Relaxed crystal structures

KAu4In2 (I4/mcm), relaxed in PBE:
{"group": "I4/mcm", "cell": {"a": 8.866, "c": 8.507}, "sites": [["K", "4a", 0, 0, 0.25], ["Au", "16l", 0.1514, 0.6514, 0.165], ["In", "8h", 0.3561, 0.8561, 0]]}

Rb2Au3In (Pmma), relaxed in PBE:
{"group": "Pmma", "cell": {"a": 5.739, "b": 6.899, "c": 9.18}, "sites": [["Rb", "2e", 0.25, 0, 0.629], ["Rb", "2f", 0.25, 0.5, 0.8667], ["Au", "2a", 0, 0, 0], ["Au", "4k", 0.25, 0.2093, 0.2188], ["In", "2f", 0.25, 0.5, 0.4217]]}

Cs2Au3In (Pmma), relaxed in PBE:
{"group": "Pmma", "cell": {"a": 5.928, "b": 7.017, "c": 9.306}, "sites": [["Cs", "2e", 0.25, 0, 0.6293], ["Cs", "2f", 0.25, 0.5, 0.8656], ["Au", "2a", 0, 0, 0], ["Au", "4k", 0.25, 0.2078, 0.2153], ["In", "2f", 0.25, 0.5, 0.4159]]}

ScAu2In (Fm-3m), relaxed in PBE:
{"group": "Fm-3m", "cell": {"a": 6.798}, "sites": [["Sc", "4a", 0, 0, 0], ["In", "4b", 0.5, 0.5, 0.5], ["Au", "8c", 0.25, 0.25, 0.25]]}

Sc2Au2InBi (I-42d), relaxed in PBE:
{"group": "I-42d", "cell": {"a": 6.605, "c": 13.227}, "sites": [["In", "4a", 0, 0, 0], ["Bi", "4b", 0, 0, 0.5], ["Au", "8d", 0.2371, 0.25, 0.125], ["Sc", "8c", 0, 0, 0.246]]}

Y2Au2InBi (I-42d), relaxed in PBE:
{"group": "I-42d", "cell": {"a": 6.825, "c": 13.651}, "sites": [["In", "4a", 0, 0, 0], ["Bi", "4b", 0, 0, 0.5], ["Au", "8d", 0.2341, 0.25, 0.125], ["Y", "8c", 0, 0, 0.2486]]}

La2Au2InBi (I-42d), relaxed in PBE:
{"group": "I-42d", "cell": {"a": 7.076, "c": 14.143}, "sites": [["In", "4a", 0, 0, 0], ["Bi", "4b", 0, 0, 0.5], ["Au", "8d", 0.2242, 0.25, 0.125], ["La", "8c", 0, 0, 0.252]]}

La2Au2InSb (I-42d), relaxed in PBE:
{"group": "I-42d", "cell": {"a": 7.025, "c": 14.026}, "sites": [["In", "4a", 0, 0, 0], ["Sb", "4b", 0, 0, 0.5], ["Au", "8d", 0.2279, 0.25, 0.125], ["La", "8c", 0, 0, 0.2527]]}

La2Au2InBi (Pmc21), relaxed in PBE:
{"group": "Pmc2_1", "cell": {"a": 4.904, "b": 8.461, "c": 7.999}, "sites": [["La", "2a", 0, 0.0001, -0.0075], ["La", "2b", 0.5, 0.4941, 0], ["Au", "2a", 0, 0.3519, 0.3404], ["Au", "2b", 0.5, 0.8186, 0.2789], ["In", "2a", 0, 0.6683, 0.2185], ["Bi", "2b", 0.5, 0.1641, 0.2292]]}
